Relaxed structures from a DFT study of Al on Si's site in SiO2 (P3221)

They can include metastable forms and reference structures, such as a clean host or a free molecule. Learned potentials proposed many of the starting structures, and made any amorphous part.

A periodic cell (AlO96Si47, charge +1, net moment 2 μB), relaxed in r2SCAN:
144
Lattice="-12.2978 4.2601 0 -2.4596 -12.7802 0 7.3787 4.2601 10.8319" pbc="T T T"
Si -3.624 -6.219 0.004
Si -10.992 -2.004 0.001
Si -6.075 -1.991 0.002
O -4.629 -10.266 0.644
O -7.033 -6.01 0.632
O -2.144 -6.015 0.604
O -9.535 -1.755 0.644
O -4.612 -1.77 0.641
O -11.997 2.503 0.624
O -7.07 2.486 0.633
O -11.844 -5.914 0.706
O -2.182 -10.988 1.231
O -9.453 -6.795 1.189
O -4.588 -6.733 1.193
O -11.99 -2.518 1.163
O -7.073 -2.495 1.169
O -2.155 -2.502 1.174
O -9.539 1.762 1.158
O -4.614 1.753 1.168
Si -3.66 -10.778 1.832
Si -6.058 -6.514 1.821
Si -1.158 -6.523 1.783
Si -8.533 -2.254 1.808
Si -3.619 -2.275 1.812
Si -11.003 2 1.793
Si -6.075 1.994 1.807
Si -10.901 -6.543 1.851
O -11.489 -7.923 2.436
O -6.583 -7.906 2.44
O -1.695 -7.914 2.409
O -9.053 -3.645 2.444
O 0.773 -3.642 2.435
O -4.143 -3.662 2.45
O -6.6 0.614 2.45
O -1.74 0.621 2.45
O 1.361 -1.132 2.949
O -3.577 -9.653 2.991
O -6.02 -5.405 2.995
O -1.098 -5.412 2.955
O -3.57 -1.171 2.992
O -8.47 -1.145 2.983
O -6.007 3.122 2.962
O -10.847 -5.465 3.056
Si -7.526 -8.517 3.603
Si -2.615 -8.503 3.6
Si -5.08 -4.256 3.627
Si -0.162 -4.265 3.597
Si -9.948 -4.247 3.641
Si -7.536 0.005 3.618
Si -2.644 -0.017 3.628
Si -10.001 4.268 3.593
O -8.463 -7.363 4.236
O -3.541 -7.343 4.222
O -1.097 -3.121 4.244
O 1.373 1.176 4.21
O -10.923 -3.127 4.255
O -6.009 -3.102 4.265
O -3.581 1.124 4.276
O -8.47 1.157 4.253
O -1.68 -9.117 4.764
O -9.004 -4.851 4.803
O -4.156 -4.866 4.807
O 0.775 -4.882 4.761
O -6.598 -0.601 4.787
O -1.676 -0.616 4.774
O -4.138 3.644 4.773
O -9.09 3.659 4.777
Si -8.518 -6.263 5.419
Si -3.613 -6.256 5.416
Si 1.301 -6.256 5.412
Si -6.072 -1.982 5.429
Si -1.143 -2.001 5.406
Si -8.543 2.283 5.408
Si -3.623 2.261 5.423
Si 1.303 2.273 5.397
O -9.531 -1.759 6.041
O 0.323 -1.765 6.037
O 2.761 2.509 6.044
O -7.074 2.563 6.022
O -7.057 -6.051 6.061
O -2.154 -6.015 6.055
O -4.611 -1.744 6.072
O -2.16 2.49 6.059
O -4.601 -6.814 6.569
O 0.307 -6.758 6.582
O -7.071 -2.476 6.602
O -2.138 -2.492 6.583
O 2.784 -2.484 6.597
O -4.627 1.78 6.597
O 0.302 1.753 6.554
O -7.079 6.02 6.568
Si -6.058 -6.576 7.214
Si -1.153 -6.521 7.221
Si -8.543 -2.253 7.219
Si -3.596 -2.256 7.22
Si 1.311 -2.256 7.219
Si -6.095 2.044 7.195
Si -1.151 1.984 7.217
Si 3.759 2.003 7.211
O -4.114 -3.662 7.833
O 3.229 0.621 7.849
O -6.698 0.652 7.767
O -1.676 -7.906 7.857
O 3.242 -7.897 7.866
O 0.793 -3.646 7.852
O -1.668 0.596 7.858
O -4.144 4.831 7.854
O -5.965 -5.462 8.381
O -1.092 -5.399 8.384
O 3.784 -5.385 8.383
O -3.535 -1.166 8.412
O 1.359 -1.139 8.387
O -6.04 3.11 8.403
O -1.072 3.097 8.386
O 3.827 3.119 8.377
Si 2.302 -8.519 9.024
Si -5.041 -4.299 8.994
Si -0.148 -4.256 9.015
Si -2.597 -0.006 9.037
Si 2.29 0.017 9.017
Si -7.607 0.066 8.971
Si -5.086 4.252 9.035
Si -0.147 4.254 9.022
O -5.964 -3.127 9.601
O 3.755 -3.068 9.645
O 1.365 -7.369 9.66
O -1.074 -3.097 9.651
O -3.536 1.146 9.66
O 1.353 1.163 9.654
O -6.016 5.41 9.658
O -1.097 5.396 9.655
O -6.589 -0.443 10.112
O -4.111 -4.88 10.18
O 0.773 -4.87 10.193
O -1.667 -0.611 10.214
O 3.226 -0.58 10.197
O -4.155 3.637 10.202
O 5.688 3.647 10.196
O 0.786 3.659 10.201
Si 1.291 -6.256 10.827
Si -1.113 -1.992 10.826
Al -6.026 -1.915 10.83
Si 6.214 2.261 10.831
Si -1.15 6.505 10.828

A periodic cell (AlO96Si47, charge -1), relaxed in r2SCAN:
144
Lattice="-12.2978 4.2601 0 -2.4596 -12.7802 0 7.3787 4.2601 10.8319" pbc="T T T"
Si -6.049 -10.514 0.017
Si -8.507 -6.273 0.03
Al -13.417 -6.188 0.002
Si -6.082 -1.989 -0.001
O -11.815 -5.956 0.615
O -7.019 -6.015 0.61
O -2.158 -6.021 0.602
O -9.549 -1.778 0.642
O -4.622 -1.77 0.645
O -11.996 2.485 0.636
O -7.074 2.509 0.621
O -4.603 -10.285 0.666
O -4.587 -6.765 1.172
O -12.004 -2.523 1.166
O -7.082 -2.498 1.161
O -2.161 -2.5 1.165
O -9.528 1.767 1.156
O -4.617 1.766 1.164
O -2.128 -11.027 1.29
O -9.419 -6.782 1.256
Si -3.585 -10.792 1.835
Si -10.935 -6.514 1.797
Si -6.052 -6.526 1.799
Si -1.177 -6.54 1.779
Si -8.542 -2.266 1.807
Si -3.619 -2.271 1.811
Si -10.987 2.003 1.799
Si -6.079 2.01 1.791
O -11.49 -7.907 2.427
O -6.593 -7.904 2.439
O -1.712 -7.904 2.442
O -11.498 0.612 2.44
O -6.607 0.625 2.428
O -4.136 -3.658 2.454
O -9.045 -3.649 2.457
O -1.731 0.616 2.461
O -1.098 -5.402 2.933
O -3.612 -9.665 3.019
O -10.864 -5.461 3.041
O -6.003 -5.413 2.974
O -3.569 -1.166 2.988
O -8.471 -1.139 2.965
O 1.372 -1.139 2.961
O -6.012 3.122 2.963
Si -7.529 -8.518 3.605
Si -2.639 -8.53 3.608
Si -9.961 -4.279 3.634
Si -5.074 -4.266 3.622
Si -0.154 -4.271 3.586
Si -7.529 0.006 3.602
Si -2.638 -0.009 3.624
Si -9.987 4.282 3.576
O -1.08 -3.116 4.228
O -8.462 1.149 4.249
O 1.373 1.152 4.243
O -8.457 -7.375 4.259
O -3.549 -7.362 4.251
O -10.909 -3.134 4.263
O -6.013 -3.119 4.254
O -3.588 1.114 4.286
O -1.688 -9.129 4.776
O -8.998 -4.853 4.801
O -4.149 -4.877 4.798
O 0.766 -4.897 4.759
O -6.578 -0.612 4.752
O -1.694 -0.627 4.785
O -4.132 3.636 4.764
O -9.07 3.658 4.757
Si -8.513 -6.258 5.425
Si -3.613 -6.263 5.428
Si 1.308 -6.266 5.415
Si -6.073 -1.993 5.417
Si -1.156 -2.012 5.408
Si -8.537 2.284 5.399
Si -3.63 2.254 5.428
Si 1.299 2.264 5.407
O -7.075 2.557 6.023
O -7.05 -6.051 6.065
O -2.152 -6.013 6.065
O -4.61 -1.77 6.056
O 0.3 -1.766 6.055
O -9.539 -1.743 6.059
O -2.171 2.478 6.076
O 2.754 2.505 6.062
O -4.6 -6.802 6.588
O 0.306 -6.768 6.58
O -7.087 -2.471 6.574
O -2.152 -2.539 6.562
O 2.765 -2.482 6.567
O -4.638 1.781 6.597
O 0.298 1.754 6.572
O -7.074 6.033 6.58
Si -6.057 -6.559 7.236
Si -1.149 -6.52 7.226
Si -3.612 -2.306 7.215
Si 1.31 -2.252 7.221
Si -8.536 -2.229 7.239
Si -6.112 2.014 7.206
Si -1.156 1.981 7.232
Si 3.764 2.012 7.221
O -4.12 -3.708 7.814
O -6.686 0.636 7.787
O -1.677 -7.904 7.864
O 3.238 -7.886 7.858
O 0.79 -3.633 7.869
O -1.661 0.596 7.885
O 3.252 0.629 7.875
O -4.141 4.832 7.856
O -5.987 -5.462 8.402
O -1.066 -5.408 8.394
O 3.791 -5.37 8.394
O -3.517 -1.186 8.376
O 1.374 -1.125 8.378
O -6.048 3.114 8.391
O -1.08 3.107 8.392
O 3.829 3.135 8.381
Si 2.314 -8.506 9.026
Si -0.135 -4.259 9.039
Si -5.1 -4.242 9.009
Si -2.605 -0.04 9.041
Si 2.301 0.02 9.033
Si -7.569 0.056 9.03
Si -5.085 4.239 9.027
Si -0.157 4.265 9.029
O -6.031 -3.097 9.551
O 3.748 -3.019 9.573
O 1.353 1.175 9.645
O 1.376 -7.37 9.677
O -1.079 -3.126 9.686
O -3.543 1.117 9.66
O -6.008 5.396 9.667
O -1.097 5.409 9.66
O -4.14 -4.862 10.173
O 0.805 -4.871 10.2
O -1.667 -0.637 10.214
O 3.207 -0.566 10.235
O -6.651 -0.433 10.213
O -4.154 3.611 10.188
O 5.697 3.635 10.186
O 0.778 3.662 10.204
Si 3.749 -1.981 10.806
Si -3.628 2.226 10.829
Si 6.222 2.258 10.829
Si -1.162 6.545 10.814

A periodic cell (AlO96Si47, charge +1, net moment 2 μB), relaxed in HSEsol:
144
Lattice="-12.3311 4.2716 0 -2.4662 -12.8149 0 7.3987 4.2716 10.8366" pbc="T T T"
Si -3.661 -6.246 0.028
Si -11.041 -2.043 0.006
Si -1.18 -2.017 0.005
O -2.188 -6.06 0.626
O -4.685 -10.257 0.659
O -7.104 -6.039 0.68
O -11.886 -5.938 0.72
O -9.611 -1.787 0.683
O -4.654 -1.787 0.661
O -12.068 2.517 0.659
O -7.12 2.469 0.671
O -9.532 -6.856 1.114
O -12.076 -2.558 1.13
O -7.128 -2.487 1.136
O -9.6 1.785 1.124
O -4.654 1.771 1.147
O -2.239 -10.871 1.227
O -4.647 -6.726 1.194
O -2.194 -2.512 1.15
Si -3.709 -10.726 1.847
Si -6.098 -6.51 1.85
Si -1.182 -6.544 1.792
Si -3.637 -2.263 1.812
Si -8.56 -2.245 1.811
Si -11.041 2.015 1.788
Si -6.093 2.006 1.816
Si -10.89 -6.599 1.891
O -1.719 -7.917 2.437
O -11.543 0.639 2.443
O -11.531 -7.931 2.461
O -6.6 -7.888 2.495
O -9.056 -3.625 2.479
O -4.153 -3.631 2.478
O -6.588 0.64 2.495
O -1.725 0.687 2.45
O -1.074 -5.411 2.924
O 1.384 -1.128 2.936
O -6.007 3.153 2.943
O -3.658 -9.612 3.006
O -10.865 -5.439 2.981
O -6.03 -5.379 2.987
O -8.463 -1.125 2.96
O -3.539 -1.135 2.955
Si -7.539 -8.549 3.623
Si -2.647 -8.52 3.615
Si -9.96 -4.253 3.64
Si -5.084 -4.251 3.635
Si -0.14 -4.281 3.586
Si -7.532 0.001 3.628
Si -2.61 -0.001 3.605
Si -10.025 4.257 3.616
O 1.402 1.148 4.24
O -8.485 -7.419 4.273
O -3.531 -7.353 4.259
O -10.946 -3.169 4.275
O -1.064 -3.153 4.256
O -6.014 -3.115 4.286
O -8.473 1.132 4.276
O -3.547 1.102 4.301
O -1.704 -9.186 4.736
O 0.795 -4.932 4.723
O -1.621 -0.633 4.705
O -9.045 -4.916 4.775
O -4.163 -4.882 4.791
O -6.616 -0.627 4.793
O -9.095 3.627 4.762
O -4.159 3.61 4.773
Si -8.562 -6.304 5.434
Si -3.633 -6.256 5.427
Si 1.288 -6.294 5.407
Si -6.093 -2 5.44
Si -1.126 -2.002 5.379
Si -3.631 2.242 5.428
Si -8.564 2.261 5.414
Si 1.286 2.263 5.399
O 0.327 -1.779 6.034
O -7.123 -6.077 6.099
O -2.189 -6.017 6.081
O -9.593 -1.79 6.061
O -4.652 -1.766 6.109
O -7.112 2.531 6.055
O -2.197 2.49 6.099
O 2.727 2.514 6.062
O -2.146 -2.443 6.538
O 0.27 1.75 6.534
O -4.646 -6.793 6.556
O 0.27 -6.768 6.553
O -7.119 -2.481 6.587
O 2.783 -2.497 6.592
O -4.658 1.758 6.577
O -7.144 6.043 6.557
Si -6.08 -6.546 7.23
Si -1.172 -6.521 7.218
Si -8.58 -2.273 7.208
Si -3.588 -2.264 7.208
Si 1.315 -2.255 7.209
Si -1.159 1.998 7.224
Si 3.744 2.03 7.213
Si -6.094 2.066 7.201
O -4.023 -3.688 7.814
O -1.683 -7.892 7.874
O 3.258 -7.899 7.899
O 0.813 -3.636 7.858
O -1.666 0.623 7.891
O -6.679 0.691 7.855
O 3.231 0.658 7.873
O -4.12 4.91 7.918
O -5.959 -5.395 8.348
O -1.072 -5.392 8.359
O 3.812 -5.394 8.357
O -3.517 -1.169 8.395
O 1.384 -1.131 8.361
O -1.047 3.117 8.371
O -6.011 3.159 8.366
O 3.84 3.159 8.353
Si -7.681 0.09 8.937
Si 2.31 -8.543 9.033
Si -4.964 -4.299 8.965
Si -0.128 -4.269 9.001
Si -2.593 -0.016 9.035
Si 2.305 0.011 9.016
Si -5.068 4.274 9.048
Si -0.127 4.259 9.022
O -5.813 -3.1 9.605
O -1.039 -3.11 9.644
O 1.393 -7.403 9.691
O 3.75 -3.139 9.723
O -3.542 1.101 9.694
O 1.371 1.124 9.692
O -6.006 5.396 9.701
O -1.077 5.364 9.695
O -4.07 -4.937 10.138
O -6.612 -0.453 10.106
O 0.775 -4.905 10.166
O -1.68 -0.645 10.208
O 3.247 -0.628 10.16
O -4.163 3.598 10.191
O 0.818 3.633 10.164
O 5.701 3.62 10.174
Si 1.281 -6.276 10.832
Al -6.087 -1.999 10.834
Si -1.116 -2.017 10.809
Si 1.302 2.258 10.833
Si -1.152 6.5 10.827

A periodic cell (AlO96Si47, net moment 1 μB), relaxed in HSEsol:
144
Lattice="-12.3311 4.2716 0 -2.4662 -12.8149 0 7.3987 4.2716 10.8366" pbc="T T T"
Si -6.093 -10.58 0.003
Si -8.509 -6.299 0.023
Si -11.029 -2.019 0.013
Si -6.105 -2.012 0.005
Si -8.571 2.226 0.022
Al -13.422 -6.124 0.062
O -11.835 -6.001 0.633
O -7.042 -6.03 0.622
O -2.173 -6.042 0.613
O -12.056 2.492 0.632
O -4.656 -10.361 0.679
O -9.595 -1.752 0.684
O -4.662 -1.788 0.67
O -7.136 2.495 0.676
O -7.13 -2.493 1.147
O -2.194 -2.494 1.144
O -9.606 1.74 1.146
O -4.666 1.759 1.134
O -2.177 -11.087 1.191
O -9.441 -6.805 1.231
O -4.608 -6.762 1.162
O -12.052 -2.509 1.151
Si -3.626 -10.842 1.821
Si -10.925 -6.537 1.811
Si -6.061 -6.519 1.8
Si -1.177 -6.532 1.778
Si -3.637 -2.263 1.814
Si -8.567 -2.245 1.819
Si -11.05 2.019 1.797
Si -6.096 2.019 1.81
O -11.503 -7.909 2.437
O -1.695 -7.907 2.429
O -6.587 -7.887 2.454
O -9.066 -3.617 2.482
O -4.13 -3.633 2.492
O 0.753 -3.609 2.47
O -1.688 0.616 2.5
O -6.607 0.654 2.479
O -1.097 -5.405 2.927
O 1.384 -1.101 2.909
O -5.987 3.156 2.94
O -3.537 -9.692 2.952
O -10.856 -5.46 3.013
O -5.997 -5.395 2.952
O -8.472 -1.114 2.959
O -3.559 -1.138 2.961
Si -2.605 -8.551 3.589
Si -7.518 -8.532 3.597
Si -9.969 -4.284 3.635
Si -5.069 -4.275 3.63
Si -0.164 -4.286 3.604
Si -7.54 0.012 3.621
Si -2.625 -0.021 3.636
Si -10.005 4.298 3.563
O 1.395 1.157 4.223
O -8.45 -7.409 4.267
O -3.532 -7.418 4.253
O -10.934 -3.178 4.285
O -1.096 -3.178 4.298
O -5.999 -3.149 4.3
O -8.465 1.143 4.282
O -3.552 1.113 4.293
O -1.665 -9.17 4.739
O 0.783 -4.943 4.724
O -9.113 3.646 4.73
O -4.115 3.632 4.735
O -9.012 -4.89 4.781
O -4.155 -4.932 4.781
O -1.713 -0.68 4.787
O -6.606 -0.642 4.754
Si -8.552 -6.29 5.416
Si -3.629 -6.312 5.413
Si 1.3 -6.301 5.405
Si -6.106 -2.007 5.429
Si -1.186 -2.049 5.439
Si -8.576 2.296 5.401
Si -3.643 2.258 5.419
Si 1.301 2.262 5.387
O -7.134 2.609 6.036
O -7.11 -6.076 6.092
O -2.197 -6.055 6.09
O -9.588 -1.772 6.058
O -4.663 -1.754 6.093
O 0.251 -1.793 6.103
O -2.211 2.481 6.107
O 2.736 2.492 6.068
O -4.695 1.8 6.543
O 0.268 1.77 6.52
O -7.126 6.042 6.543
O -4.646 -6.826 6.553
O 0.28 -6.767 6.558
O -7.124 -2.473 6.584
O -2.215 -2.543 6.582
O 2.742 -2.467 6.551
Si -6.09 -6.597 7.212
Si -1.156 -6.52 7.227
Si -8.58 -2.229 7.225
Si -3.64 -2.217 7.235
Si 1.306 -2.245 7.232
Si -1.155 2.01 7.225
Si 3.764 2.016 7.209
Si -6.145 2.057 7.179
O -6.735 0.685 7.751
O -1.654 -7.886 7.906
O 3.259 -7.88 7.887
O -4.21 -3.559 7.944
O 0.823 -3.622 7.903
O -1.629 0.642 7.921
O 3.26 0.654 7.892
O -4.147 4.863 7.884
O 3.862 3.154 8.341
O -5.978 -5.472 8.366
O -1.061 -5.379 8.357
O 3.804 -5.366 8.358
O -3.519 -1.095 8.368
O 1.394 -1.109 8.367
O -6.036 3.129 8.375
O -1.045 3.15 8.356
Si 2.326 -8.542 9.017
Si -5.068 -4.35 9.029
Si -0.114 -4.272 9.037
Si 2.32 0.02 9.035
Si -7.589 0.066 8.972
Si -5.091 4.244 9.035
Si -0.126 4.275 9.034
Si -2.57 0.002 9.06
O 3.797 -3.074 9.628
O 1.386 -7.432 9.693
O -6.068 -3.179 9.651
O -1.048 -3.152 9.707
O -3.502 1.134 9.706
O 1.379 1.151 9.679
O -6.015 5.386 9.685
O -1.072 5.401 9.688
O -6.597 -0.494 10.072
O -4.168 -4.934 10.205
O 0.808 -4.934 10.175
O -1.659 -0.668 10.202
O 3.238 -0.602 10.202
O -4.16 3.614 10.183
O 0.79 3.641 10.193
O 5.725 3.614 10.152
Si 3.765 -1.992 10.816
Si 6.222 2.245 10.825

A periodic cell (AlO96Si47, charge -1), relaxed in HSEsol:
144
Lattice="-12.3311 4.2716 0 -2.4662 -12.8149 0 7.3987 4.2716 10.8366" pbc="T T T"
Si -6.071 -10.556 0.018
Si -8.535 -6.305 0.031
Al -13.459 -6.214 0.003
O -11.874 -5.978 0.636
O -7.067 -6.034 0.634
O -2.195 -6.05 0.623
O -7.126 2.506 0.648
O -4.648 -10.318 0.695
O -9.611 -1.794 0.67
O -4.671 -1.786 0.673
O -12.065 2.484 0.663
O -4.63 -6.777 1.149
O -12.07 -2.53 1.141
O -7.138 -2.5 1.132
O -2.202 -2.498 1.138
O -9.588 1.781 1.128
O -4.662 1.78 1.136
O -9.471 -6.795 1.237
O -2.164 -11.04 1.27
Si -3.603 -10.802 1.839
Si -10.97 -6.518 1.798
Si -6.075 -6.527 1.8
Si -1.189 -6.545 1.777
Si -8.575 -2.257 1.807
Si -3.639 -2.262 1.813
Si -11.026 2.024 1.798
Si -6.103 2.03 1.791
O -11.513 -7.897 2.452
O -6.603 -7.89 2.464
O -1.71 -7.892 2.469
O -9.059 -3.625 2.487
O -4.134 -3.634 2.486
O -11.518 0.646 2.466
O -6.612 0.659 2.457
O -1.724 0.654 2.491
O -5.993 -5.402 2.95
O -1.078 -5.39 2.901
O -8.47 -1.115 2.936
O 1.395 -1.117 2.933
O -6.005 3.156 2.937
O -3.604 -9.663 3
O -10.868 -5.453 3.019
O -3.556 -1.14 2.96
Si -2.63 -8.551 3.612
Si -7.532 -8.541 3.605
Si -9.967 -4.292 3.638
Si -5.07 -4.277 3.626
Si -0.137 -4.284 3.584
Si -7.531 0.005 3.602
Si -2.627 -0.009 3.626
Si -9.999 4.293 3.575
O -8.457 -7.422 4.288
O -3.533 -7.405 4.285
O -10.913 -3.172 4.296
O -6.008 -3.153 4.284
O -1.057 -3.153 4.256
O -8.461 1.126 4.277
O -3.572 1.089 4.318
O 1.399 1.13 4.268
O 0.779 -4.948 4.728
O -6.587 -0.648 4.726
O -9.087 3.633 4.728
O -4.131 3.612 4.736
O -1.681 -9.186 4.752
O -9.005 -4.898 4.779
O -4.152 -4.922 4.778
O -1.685 -0.664 4.757
Si -8.544 -6.291 5.428
Si -3.632 -6.292 5.435
Si 1.303 -6.3 5.417
Si -6.099 -2.013 5.42
Si -1.167 -2.035 5.409
Si -3.649 2.246 5.43
Si -8.57 2.275 5.398
Si 1.291 2.254 5.407
O -7.13 2.561 6.048
O -7.104 -6.079 6.098
O -2.193 -6.033 6.099
O -9.6 -1.753 6.089
O -4.657 -1.782 6.085
O 0.267 -1.78 6.086
O -2.213 2.478 6.11
O 2.724 2.5 6.092
O -2.193 -2.54 6.534
O 2.739 -2.483 6.541
O 0.261 1.763 6.544
O -4.646 -6.814 6.568
O 0.271 -6.778 6.555
O -7.141 -2.467 6.551
O -4.687 1.797 6.57
O -7.129 6.057 6.554
Si -6.082 -6.563 7.243
Si -1.161 -6.521 7.231
Si -3.63 -2.299 7.216
Si -8.569 -2.219 7.241
Si 1.307 -2.243 7.224
Si -6.141 2.037 7.207
Si -1.169 2 7.236
Si 3.765 2.032 7.224
O -4.12 -3.689 7.839
O -6.697 0.671 7.812
O -1.67 -7.891 7.896
O 3.257 -7.874 7.887
O 0.804 -3.609 7.901
O -1.655 0.631 7.917
O 3.274 0.665 7.909
O -4.14 4.876 7.89
O -5.98 -5.451 8.381
O -1.042 -5.396 8.373
O 3.822 -5.36 8.371
O -3.502 -1.167 8.352
O 1.406 -1.102 8.354
O -6.045 3.15 8.367
O -1.056 3.139 8.368
O 3.86 3.172 8.354
Si 2.337 -8.529 9.028
Si -5.093 -4.253 9.013
Si -0.115 -4.27 9.044
Si -2.596 -0.042 9.045
Si 2.324 0.022 9.038
Si -7.576 0.059 9.032
Si -5.083 4.248 9.032
Si -0.139 4.277 9.034
O -6.019 -3.126 9.582
O 3.776 -3.046 9.595
O 1.405 -7.416 9.71
O -1.056 -3.161 9.719
O -3.531 1.092 9.691
O 1.376 1.155 9.671
O -6.003 5.382 9.699
O -1.078 5.398 9.691
O -4.136 -4.907 10.15
O 0.822 -4.916 10.178
O -1.665 -0.674 10.193
O 3.222 -0.596 10.22
O -6.663 -0.462 10.196
O -4.16 3.582 10.167
O 0.79 3.642 10.184
O 5.722 3.61 10.159
Si 3.75 -2 10.81
Si -3.649 2.213 10.834
Si 6.229 2.248 10.833
Si 1.289 2.262 10.835
Si -1.173 6.548 10.818
